Relaxed structures from a DFT study of interstitial H near the interface of monoclinic HfO2(001) on amorphous SiO2

They can include metastable forms and reference structures, such as a clean host or a free molecule. Learned potentials proposed many of the starting structures, and made any amorphous part.

A periodic cell (HHf50O178Si39, charge +1), relaxed in HSE06:
268
Lattice="11.4649 0 0 0.1224 11.5557 0 0 0 26.6217" pbc="T T T"
O 0.525 4.086 0.048
O 10.49 1.837 0.102
O 2.876 8.65 0.083
O 7.939 8.842 0.102
O 3.447 11.331 0.094
O 1.185 6.741 0.216
O 6.144 4.157 0.311
O 2.778 2.304 0.512
O 9.629 5.3 0.526
O 0.587 9.31 0.506
O 7.45 0.27 0.611
O 5.461 7.026 0.742
Hf 5.686 11.409 0.655
Hf 3.552 6.79 0.922
Hf 9.996 9.019 0.963
Hf 0.778 2.24 1.213
Hf 7.747 4.496 1.245
Hf 9.118 0.796 1.397
Hf 4.712 3.199 1.381
Hf 2.398 10.104 1.543
Hf 0.121 5.593 1.576
Hf 6.817 8.005 1.669
O 1.187 0.321 1.78
O 8.301 2.693 1.818
O 3.608 4.918 1.761
O 5.847 9.744 1.888
O 10.623 7.36 2.01
O 5.46 1.461 2.364
O 10.118 10.7 2.399
O 0.897 3.783 2.539
O 7.736 6.176 2.466
O 3.273 8.361 2.562
O 10.814 1.753 2.736
O 8.609 8.675 2.723
O 6.295 4.03 2.828
O 1.653 6.273 2.835
O 3.84 10.966 2.789
O 3.527 2.859 3.221
O 10.313 5.121 3.228
O 8.128 0.56 3.277
O 1.235 9.741 3.265
O 5.872 7.586 3.481
Hf 0.205 0.004 3.641
Hf 7.134 2.295 3.675
Hf 2.612 4.626 3.685
Hf 9.487 6.973 3.703
Hf 4.825 9.354 3.736
Hf 3.96 1.061 4.019
Hf 10.847 3.36 4.145
Hf 1.757 7.939 4.119
Hf 8.656 10.309 4.09
Hf 6.307 5.7 4.166
O 1.926 0.794 4.414
O 8.845 3.041 4.513
O 4.313 5.396 4.486
O 6.646 10.024 4.47
O 11.215 7.564 4.573
O 5.85 1.323 5.037
O 10.532 10.558 5.047
O 1.291 3.644 5.1
O 8.206 5.936 5.125
O 3.629 8.258 5.157
O 11.141 1.471 5.336
O 6.593 3.788 5.387
O 2.057 6.082 5.42
O 8.944 8.389 5.385
O 4.37 10.726 5.35
O 3.584 2.061 5.895
O 1.352 8.983 5.917
O 8.27 11.318 5.918
O 10.487 4.392 5.956
O 5.949 6.62 6.045
Hf 1.584 1.746 6.269
Hf 8.473 4.065 6.332
Hf 10.847 8.628 6.334
Hf 6.275 10.972 6.285
Hf 3.921 6.369 6.364
Hf 9.895 0.423 6.696
Hf 5.304 2.764 6.702
Hf 3.095 9.665 6.733
Hf 0.763 5.071 6.773
Hf 7.692 7.355 6.788
O 2.129 11.456 7.048
O 8.962 2.241 7.138
O 4.361 4.549 7.147
O 6.734 9.146 7.136
O 11.303 6.862 7.243
O 10.86 10.288 7.646
O 6.195 1.066 7.664
O 1.637 3.366 7.713
O 8.562 5.662 7.785
O 3.992 7.971 7.768
O 0.091 1.294 7.948
O 4.779 10.527 7.929
O 7.011 3.635 7.99
O 2.436 5.93 8.043
O 9.348 8.194 8.06
O 8.79 0.072 8.517
O 4.258 2.44 8.526
O 1.994 9.306 8.507
O 11.138 4.711 8.621
O 6.64 7.032 8.676
Hf 7.898 1.879 8.876
Hf 5.651 8.808 8.929
Hf 1.073 11.116 8.865
Hf 3.312 4.218 8.962
Hf 10.231 6.509 9.057
Hf 4.672 0.613 9.266
Hf 0.159 2.895 9.36
Hf 7.084 5.211 9.425
Hf 2.475 7.561 9.441
Hf 9.366 9.841 9.351
O 2.694 0.256 9.672
O 7.387 9.477 9.808
O 9.63 2.437 9.864
O 5.09 4.887 9.872
O 0.505 7.124 9.933
O 11.229 10.133 10.2
O 6.574 0.822 10.264
O 2.012 3.183 10.304
O 8.941 5.401 10.442
O 4.407 7.749 10.39
O 0.457 0.991 10.544
O 7.337 3.285 10.518
O 5.12 10.245 10.501
O 2.826 5.607 10.631
O 9.66 7.899 10.794
O 4.316 1.638 11.055
O 2.095 8.852 11.111
O 8.95 10.951 11.144
O 11.245 3.872 11.248
Hf 2.314 1.212 11.524
O 6.706 6.143 11.519
Hf 7.017 10.577 11.522
Hf 9.226 3.589 11.572
Hf 4.696 5.931 11.623
Hf 0.12 8.251 11.73
Hf 6.114 2.241 11.791
Hf 10.75 11.531 11.83
Hf 3.831 9.469 11.89
Hf 1.558 4.588 12.021
Hf 8.502 6.885 12.318
O 3.064 11.163 12.362
O 5.003 3.863 12.507
O 7.492 8.775 12.481
O 1.468 6.873 12.575
O 10.996 9.837 12.71
O 9.628 1.662 12.787
O 2.539 2.89 12.838
O 7.195 0.709 12.856
O 7.622 3.099 13.032
O 4.008 7.718 12.999
O 0.694 0.635 13.132
O 9.343 4.976 13.062
O 5.506 10.495 13.078
O 10.51 7.053 13.199
O 3.287 5.394 13.263
H 7.151 8.763 13.383
O 4.775 1.594 13.592
Si 8.241 1.728 13.644
Si 3.986 3.099 13.552
O 0.472 4.748 13.644
Si 2.72 6.884 13.594
Si 10.604 5.56 13.946
Si 5.04 0.048 14.225
O 8.045 6.983 14.299
O 1.602 9.805 14.252
Si 0.836 11.271 14.456
O 3.866 3.499 15.062
O 2.308 7.401 15.068
O 3.946 11.014 15.06
O 10.8 11.017 15.06
O 8.192 1.694 15.26
O 6.153 0.25 15.361
O 10.393 5.328 15.528
Si 1.618 8.796 15.537
O 8.979 9.092 15.523
O 1.543 0.406 15.68
Si 8.24 7.647 15.749
O 11.539 8.642 15.958
Si 10.358 9.766 16.006
Si 6.884 1.389 16.231
Si 2.918 11.123 16.288
O 5.987 2.737 16.416
O 6.783 7.862 16.389
Si 4.595 3.583 16.491
O 2.458 9.603 16.671
O 4.768 5.161 16.754
O 9.035 6.859 16.938
Si 10.257 5.811 17.069
O 3.432 0.337 17.538
O 3.532 2.978 17.528
O 0.158 6.529 17.541
O 10.208 10.305 17.499
O 4.589 7.706 17.631
O 7.197 0.776 17.686
Si 6.098 8.31 17.77
Si 4.205 6.151 17.915
O 6.334 9.895 17.858
O 2.626 6.005 18.112
O 10.01 4.661 18.216
Si 3.08 1.689 18.371
O 1.505 1.688 18.683
Si 7.031 11.081 18.71
Si 1.2 6.356 18.759
Si 10.058 10.582 19.07
O 4.986 5.657 19.234
O 6.672 7.677 19.159
O 10.744 0.369 19.424
O 8.464 10.7 19.371
O 1.307 7.71 19.61
O 3.973 1.717 19.695
Si 10.715 4.365 19.684
O 0.656 5.167 19.704
Si 0.39 1.455 19.84
O 10.742 9.383 19.917
O 5.942 11.38 19.858
O 11.028 2.821 19.983
Si 6.151 6.423 20.038
O 7.388 5.442 20.311
O 1.818 10.108 20.449
Si 0.72 8.908 20.491
Si 4.818 0.775 20.686
O 9.797 4.85 20.924
O 1.187 0.984 21.189
O 5.834 1.705 21.512
Si 8.329 5.001 21.547
O 5.467 6.819 21.461
Si 2.198 11.221 21.578
O 3.802 11.53 21.55
O 5.23 4.192 21.975
O 0.543 8.468 22.043
O 7.75 3.584 22.139
Si 6.248 2.995 22.365
Si 5.035 5.698 22.547
O 8.295 6.18 22.682
O 1.713 10.594 23.013
O 3.541 5.82 23.087
Si 0.743 9.321 23.4
O 5.996 5.842 23.839
O 6.054 2.475 23.896
Si 7.393 6.602 23.976
O 10.777 9.805 23.95
O 7.124 8.166 24.243
O 10.136 0.694 24.329
O 11.235 2.981 24.414
O 1.703 4.678 24.355
Si 3.214 5.172 24.541
O 8.281 10.411 24.49
O 3.525 1.431 24.586
O 1.33 8.398 24.59
O 10.706 5.496 24.758
Si 9.809 10.761 24.794
Si 4.802 2.432 24.891
O 4.133 3.889 24.926
Si 0.329 4.356 25.058
Si 11.091 1.611 25.204
O 8.141 6.025 25.298
Si 7.278 9.409 25.282
O 1.126 1.083 25.684
O 3.445 6.218 25.693
O 5.947 10.192 25.709
Si 9.678 6.207 25.771
Si 2.763 1.101 25.978
O 10.141 7.71 26.015
Si 1.378 8.217 26.186
O 5.202 1.831 26.365
O 9.969 10.762 26.415

A periodic cell (HHf50O178Si39, net moment 1 μB), relaxed in HSE06:
268
Lattice="11.4649 0 0 0.1224 11.5557 0 0 0 26.6217" pbc="T T T"
O 0.516 4.088 0.048
O 10.486 1.838 0.1
O 2.866 8.654 0.077
O 7.934 8.844 0.1
O 3.441 11.333 0.081
O 1.174 6.741 0.211
O 6.147 4.163 0.306
O 2.769 2.308 0.506
O 9.624 5.305 0.521
O 0.578 9.313 0.505
O 7.444 0.271 0.609
O 5.451 7.034 0.737
Hf 5.677 11.416 0.671
Hf 3.544 6.797 0.933
Hf 9.988 9.023 0.97
Hf 0.772 2.242 1.217
Hf 7.746 4.498 1.249
Hf 9.11 0.799 1.401
Hf 4.714 3.206 1.386
Hf 2.393 10.109 1.541
Hf 0.117 5.595 1.583
Hf 6.813 8.002 1.672
O 1.18 0.324 1.769
O 8.301 2.696 1.812
O 3.606 4.921 1.752
O 5.85 9.744 1.882
O 10.618 7.363 2.004
O 5.458 1.462 2.354
O 10.114 10.701 2.392
O 0.896 3.786 2.538
O 7.733 6.178 2.463
O 3.27 8.366 2.552
O 10.809 1.756 2.732
O 8.606 8.676 2.719
O 6.292 4.03 2.823
O 1.656 6.278 2.825
O 3.846 10.975 2.763
O 3.533 2.869 3.218
O 10.311 5.125 3.224
O 8.126 0.565 3.275
O 1.237 9.749 3.263
O 5.867 7.589 3.474
Hf 0.202 0.012 3.646
Hf 7.135 2.302 3.684
Hf 2.611 4.633 3.691
Hf 9.483 6.978 3.711
Hf 4.821 9.36 3.731
Hf 3.958 1.065 4.018
Hf 1.753 7.943 4.124
Hf 8.653 10.311 4.096
Hf 10.847 3.364 4.152
Hf 6.306 5.704 4.174
O 1.923 0.808 4.395
O 8.845 3.047 4.507
O 4.311 5.403 4.476
O 6.643 10.025 4.46
O 11.212 7.566 4.567
O 5.849 1.331 5.025
O 10.531 10.567 5.039
O 1.294 3.653 5.094
O 8.208 5.944 5.121
O 3.627 8.269 5.144
O 11.141 1.479 5.329
O 4.363 10.739 5.32
O 6.597 3.797 5.381
O 2.057 6.09 5.411
O 8.945 8.398 5.38
O 3.583 2.06 5.89
O 1.347 8.978 5.912
O 8.266 11.32 5.911
O 10.489 4.395 5.953
O 5.947 6.625 6.038
Hf 1.582 1.752 6.273
Hf 8.473 4.069 6.342
Hf 10.844 8.629 6.344
Hf 6.266 10.973 6.283
Hf 3.917 6.38 6.369
Hf 9.89 0.428 6.701
Hf 5.3 2.776 6.707
Hf 3.095 9.675 6.729
Hf 0.767 5.075 6.785
Hf 7.686 7.366 6.801
O 2.109 11.455 7.017
O 8.958 2.245 7.129
O 4.362 4.562 7.132
O 6.731 9.152 7.127
O 11.307 6.865 7.241
O 6.194 1.07 7.648
O 10.858 10.292 7.636
O 1.638 3.364 7.704
O 3.988 7.981 7.75
O 8.565 5.663 7.781
O 0.084 1.301 7.938
O 4.771 10.538 7.877
O 7.013 3.64 7.985
O 2.437 5.928 8.035
O 9.351 8.193 8.056
O 8.794 0.078 8.51
O 4.271 2.472 8.517
O 2 9.325 8.498
O 11.139 4.709 8.614
O 6.643 7.038 8.668
Hf 7.892 1.88 8.886
Hf 5.641 8.82 8.947
Hf 1.07 11.127 8.863
Hf 3.32 4.23 8.969
Hf 10.233 6.512 9.068
Hf 4.679 0.615 9.251
Hf 0.159 2.893 9.364
Hf 7.091 5.219 9.427
Hf 2.482 7.582 9.449
Hf 9.359 9.848 9.366
O 2.673 0.327 9.616
O 7.381 9.472 9.778
O 9.625 2.44 9.857
O 5.103 4.905 9.857
O 0.517 7.098 9.932
O 11.245 10.122 10.189
O 6.588 0.836 10.253
O 2.007 3.199 10.293
O 8.951 5.394 10.436
O 4.405 7.72 10.35
O 5.047 10.357 10.395
O 0.443 0.988 10.546
O 7.334 3.297 10.518
O 2.841 5.602 10.642
O 9.686 7.882 10.784
O 4.314 1.647 11.04
O 2.128 8.799 11.115
O 8.951 10.911 11.138
O 11.239 3.867 11.245
Hf 2.324 1.184 11.52
O 6.728 6.175 11.517
Hf 6.95 10.49 11.526
Hf 9.218 3.584 11.572
Hf 4.718 5.944 11.624
Hf 0.16 8.238 11.723
Hf 6.111 2.215 11.782
Hf 10.736 11.505 11.82
Hf 3.954 9.433 11.881
Hf 1.556 4.577 12.008
Hf 8.524 6.899 12.339
O 3.071 11.128 12.3
O 5.021 3.886 12.483
O 1.472 6.835 12.59
O 7.753 8.835 12.605
O 11.035 9.818 12.704
O 9.621 1.637 12.781
O 2.542 2.886 12.823
O 7.171 0.686 12.86
O 7.624 3.081 13.025
O 4.026 7.643 12.987
O 0.687 0.621 13.143
O 9.351 4.963 13.066
O 5.469 10.517 13.108
O 10.526 7.04 13.218
O 3.28 5.34 13.286
Si 3.983 3.156 13.529
H 7.399 8.834 13.499
O 4.781 1.639 13.575
Si 8.228 1.699 13.626
O 0.475 4.715 13.649
Si 2.731 6.843 13.597
Si 10.615 5.539 13.945
Si 5.012 0.1 14.219
O 8.045 6.916 14.337
O 1.607 9.799 14.263
Si 0.806 11.246 14.452
O 10.764 10.968 15.042
O 3.888 11.123 15.049
O 3.879 3.497 15.062
O 2.33 7.39 15.069
O 8.185 1.678 15.249
O 6.11 0.27 15.382
O 10.405 5.307 15.535
Si 1.642 8.786 15.536
O 8.989 9.024 15.565
O 1.459 0.374 15.726
Si 8.237 7.584 15.776
O 0.104 8.627 15.985
Si 10.364 9.727 16.012
Si 6.882 1.397 16.224
Si 2.881 11.139 16.291
O 6.003 2.756 16.435
O 6.783 7.831 16.416
Si 4.602 3.588 16.486
O 2.496 9.594 16.662
O 4.764 5.168 16.759
O 9.014 6.79 16.977
Si 10.256 5.767 17.076
O 3.54 2.983 17.528
O 10.216 10.29 17.5
O 3.386 0.339 17.558
O 0.145 6.503 17.56
O 4.582 7.71 17.65
O 7.204 0.779 17.681
Si 6.094 8.308 17.781
Si 4.2 6.152 17.919
O 6.341 9.892 17.859
O 2.622 6 18.124
O 10.025 4.612 18.225
Si 3.072 1.704 18.375
O 1.499 1.739 18.703
Si 7.037 11.086 18.701
Si 1.193 6.341 18.77
Si 10.063 10.582 19.064
O 4.981 5.657 19.24
O 6.66 7.688 19.181
O 10.756 0.368 19.415
O 8.47 10.707 19.369
O 1.294 7.696 19.619
O 3.969 1.722 19.698
Si 10.715 4.349 19.702
O 0.659 5.15 19.721
Si 0.391 1.456 19.852
O 10.741 9.388 19.927
O 5.948 11.388 19.85
O 11.016 2.81 20.039
Si 6.141 6.426 20.046
O 7.378 5.444 20.314
O 1.825 10.094 20.45
Si 0.717 8.902 20.494
Si 4.821 0.777 20.68
O 9.79 4.86 20.928
O 1.193 0.969 21.192
O 5.833 1.708 21.512
O 5.457 6.819 21.469
O 3.81 11.521 21.543
Si 8.321 5.008 21.55
Si 2.207 11.208 21.577
O 5.222 4.194 21.979
O 0.538 8.465 22.047
O 7.743 3.59 22.143
Si 6.242 2.997 22.368
Si 5.026 5.698 22.555
O 8.284 6.191 22.68
O 1.723 10.583 23.012
O 3.533 5.823 23.091
Si 0.74 9.32 23.402
O 5.992 5.842 23.842
O 6.049 2.477 23.897
O 10.775 9.816 23.941
Si 7.385 6.612 23.979
O 7.108 8.173 24.244
O 10.126 0.7 24.327
O 11.225 2.985 24.413
O 1.696 4.677 24.355
Si 3.205 5.178 24.549
O 8.277 10.409 24.485
O 3.519 1.44 24.582
O 1.32 8.395 24.591
O 10.7 5.5 24.755
Si 9.803 10.764 24.793
Si 4.796 2.437 24.894
O 4.131 3.896 24.921
Si 0.321 4.358 25.061
Si 11.084 1.613 25.204
O 8.139 6.033 25.294
Si 7.269 9.417 25.287
O 1.121 1.081 25.669
O 3.435 6.225 25.695
O 5.941 10.204 25.709
Si 9.675 6.215 25.771
Si 2.755 1.104 25.974
O 10.136 7.719 26.008
Si 1.368 8.218 26.189
O 5.196 1.839 26.365
O 9.964 10.762 26.41

A periodic cell (HHf50O178Si39, charge -1), relaxed in HSE06:
268
Lattice="11.4649 0 0 0.1224 11.5557 0 0 0 26.6217" pbc="T T T"
O 10.494 1.835 0.101
O 0.517 4.086 0.05
O 2.868 8.652 0.078
O 7.937 8.845 0.1
O 3.448 11.332 0.077
O 1.17 6.739 0.208
O 6.158 4.164 0.303
O 2.77 2.307 0.503
O 9.631 5.304 0.52
O 0.58 9.313 0.505
O 7.448 0.272 0.605
O 5.448 7.04 0.735
Hf 5.679 11.419 0.691
Hf 3.543 6.798 0.951
Hf 9.992 9.023 0.977
Hf 0.777 2.24 1.224
Hf 7.755 4.495 1.252
Hf 9.113 0.797 1.405
Hf 4.727 3.208 1.393
Hf 2.399 10.109 1.545
Hf 0.124 5.593 1.59
O 3.618 4.917 1.75
Hf 6.817 7.995 1.675
O 1.187 0.323 1.765
O 8.312 2.694 1.808
O 5.865 9.743 1.882
O 10.624 7.361 2
O 5.466 1.457 2.349
O 10.12 10.697 2.387
O 0.906 3.783 2.538
O 7.738 6.175 2.456
O 3.279 8.367 2.548
O 10.816 1.752 2.732
O 8.613 8.672 2.715
O 6.301 4.024 2.82
O 1.674 6.278 2.814
O 3.861 10.976 2.752
O 3.547 2.869 3.218
O 10.321 5.124 3.222
O 8.131 0.561 3.268
O 1.248 9.75 3.261
O 5.872 7.585 3.469
Hf 0.211 0.013 3.654
Hf 7.146 2.302 3.692
Hf 2.62 4.631 3.7
Hf 9.491 6.979 3.718
Hf 4.832 9.361 3.734
Hf 3.967 1.063 4.024
Hf 1.761 7.942 4.131
Hf 8.661 10.308 4.101
Hf 10.858 3.361 4.161
Hf 6.316 5.701 4.18
O 1.933 0.808 4.388
O 8.856 3.042 4.503
O 4.323 5.399 4.47
O 6.652 10.015 4.461
O 11.222 7.564 4.562
O 5.859 1.331 5.017
O 10.54 10.569 5.03
O 1.308 3.651 5.091
O 8.218 5.945 5.109
O 3.637 8.271 5.135
O 11.154 1.479 5.327
O 4.373 10.742 5.312
O 6.61 3.795 5.378
O 2.07 6.09 5.404
O 8.957 8.4 5.372
O 3.594 2.052 5.89
O 10.5 4.394 5.947
O 1.357 8.973 5.909
O 8.274 11.323 5.899
O 5.956 6.63 6.029
Hf 1.592 1.748 6.284
Hf 6.274 10.976 6.288
Hf 8.484 4.062 6.352
Hf 3.928 6.377 6.375
Hf 10.851 8.626 6.355
Hf 9.896 0.425 6.711
Hf 5.312 2.772 6.719
Hf 3.106 9.672 6.733
Hf 0.778 5.071 6.795
Hf 7.696 7.369 6.808
O 2.115 11.45 7.009
O 8.972 2.243 7.128
O 4.375 4.558 7.125
O 6.758 9.168 7.142
O 11.326 6.866 7.239
O 6.204 1.063 7.635
O 10.874 10.29 7.623
O 1.654 3.355 7.697
O 4.001 7.981 7.73
O 8.572 5.667 7.753
O 0.092 1.295 7.939
O 4.782 10.536 7.864
O 7.029 3.634 7.982
O 2.453 5.917 8.028
O 9.359 8.194 8.045
O 8.793 0.066 8.496
O 4.294 2.471 8.523
O 2.011 9.321 8.496
O 11.156 4.7 8.602
O 6.66 7.044 8.656
Hf 7.897 1.875 8.909
Hf 1.078 11.123 8.869
Hf 3.336 4.222 8.98
Hf 5.661 8.834 8.959
Hf 10.237 6.511 9.081
Hf 4.701 0.598 9.27
Hf 0.157 2.888 9.372
Hf 7.116 5.222 9.428
Hf 2.483 7.571 9.446
Hf 9.346 9.843 9.389
O 2.678 0.336 9.602
O 5.117 4.925 9.838
O 7.387 9.441 9.841
O 9.631 2.42 9.868
O 0.542 7.061 9.93
O 6.585 0.87 10.231
O 11.246 10.127 10.174
O 2.009 3.197 10.284
O 4.395 7.716 10.309
O 8.982 5.338 10.357
O 5.043 10.337 10.38
O 7.33 3.308 10.525
O 0.456 0.985 10.554
O 2.858 5.588 10.647
O 9.734 7.864 10.747
O 4.309 1.644 11.041
O 2.14 8.767 11.116
O 8.961 10.95 11.125
O 11.242 3.862 11.24
Hf 2.338 1.175 11.525
O 6.757 6.195 11.51
Hf 9.203 3.618 11.573
Hf 4.752 5.949 11.611
Hf 0.161 8.215 11.716
Hf 7.05 10.298 11.739
Hf 6.12 2.173 11.781
H 5.853 8.743 11.823
Hf 10.747 11.511 11.822
Hf 3.993 9.41 11.87
Hf 1.545 4.569 12.002
O 3.043 11.093 12.261
O 5.045 3.913 12.444
Hf 8.464 7.059 12.469
O 1.467 6.793 12.585
O 7.993 8.908 12.686
O 11.079 9.817 12.683
O 9.638 1.624 12.801
O 2.552 2.894 12.818
O 7.189 0.649 12.887
O 7.623 3.052 13.023
O 4.003 7.6 12.974
O 9.365 4.938 13.075
O 5.411 10.579 13.136
O 0.692 0.624 13.172
O 10.518 7.049 13.246
O 3.283 5.294 13.307
Si 3.987 3.243 13.509
O 4.804 1.706 13.563
Si 8.241 1.68 13.629
Si 2.723 6.802 13.595
O 0.478 4.712 13.658
Si 10.608 5.531 13.948
Si 4.987 0.174 14.225
O 1.614 9.796 14.27
O 8.051 6.821 14.431
Si 0.779 11.224 14.46
O 10.728 10.923 15.016
O 3.813 11.293 15.036
O 3.913 3.519 15.064
O 2.329 7.372 15.063
O 8.185 1.676 15.259
O 6.068 0.308 15.412
Si 1.672 8.782 15.536
O 10.417 5.309 15.551
O 9.01 8.973 15.653
O 1.366 0.325 15.793
Si 8.223 7.557 15.83
O 0.147 8.643 16.037
Si 10.376 9.71 16.034
Si 6.884 1.415 16.232
Si 2.85 11.16 16.299
O 6.025 2.785 16.47
Si 4.616 3.6 16.493
O 6.77 7.817 16.466
O 2.572 9.583 16.634
O 4.766 5.179 16.791
O 8.983 6.741 17.038
Si 10.247 5.746 17.09
O 3.545 2.98 17.522
O 10.251 10.329 17.509
O 3.34 0.334 17.593
O 0.125 6.499 17.588
O 7.212 0.79 17.689
O 4.565 7.722 17.689
Si 6.079 8.321 17.811
Si 4.191 6.161 17.943
O 6.332 9.906 17.875
O 2.613 5.996 18.138
O 10.043 4.578 18.24
Si 3.064 1.718 18.385
O 1.496 1.787 18.734
Si 7.044 11.098 18.703
Si 1.185 6.342 18.783
Si 10.075 10.6 19.069
O 6.638 7.718 19.223
O 4.964 5.673 19.274
O 10.761 0.385 19.445
O 8.479 10.714 19.369
O 1.296 7.702 19.627
O 3.972 1.734 19.704
Si 10.718 4.35 19.724
O 0.659 5.156 19.749
Si 0.396 1.473 19.881
O 10.747 9.403 19.934
O 5.963 11.405 19.861
O 11.017 2.819 20.1
Si 6.128 6.445 20.071
O 7.367 5.46 20.328
Si 0.721 8.91 20.498
O 1.833 10.099 20.456
Si 4.826 0.788 20.682
O 9.783 4.879 20.936
O 1.206 0.973 21.212
O 5.832 1.722 21.52
O 5.453 6.833 21.5
O 3.821 11.524 21.546
Si 8.316 5.024 21.558
Si 2.219 11.209 21.585
O 5.219 4.204 21.992
O 0.544 8.469 22.05
O 7.741 3.603 22.149
Si 6.241 3.009 22.378
Si 5.023 5.705 22.576
O 8.278 6.203 22.69
O 1.738 10.58 23.02
O 3.529 5.831 23.106
Si 0.747 9.322 23.407
O 6.054 2.485 23.905
O 5.992 5.842 23.861
O 10.78 9.822 23.936
Si 7.382 6.619 23.993
O 10.127 0.701 24.327
O 7.1 8.179 24.252
O 11.226 2.984 24.416
O 1.695 4.675 24.359
O 8.281 10.406 24.482
O 3.526 1.442 24.583
Si 3.201 5.179 24.563
O 1.322 8.394 24.593
O 10.699 5.498 24.754
Si 9.806 10.764 24.795
Si 4.799 2.441 24.903
O 4.131 3.898 24.923
Si 0.319 4.357 25.066
Si 11.089 1.61 25.206
O 8.142 6.04 25.301
Si 7.269 9.424 25.295
O 1.127 1.073 25.657
O 3.43 6.225 25.708
O 5.943 10.214 25.712
Si 9.681 6.219 25.775
Si 2.759 1.103 25.975
O 10.14 7.723 26.002
Si 1.37 8.217 26.193
O 5.2 1.843 26.369
O 9.969 10.761 26.408
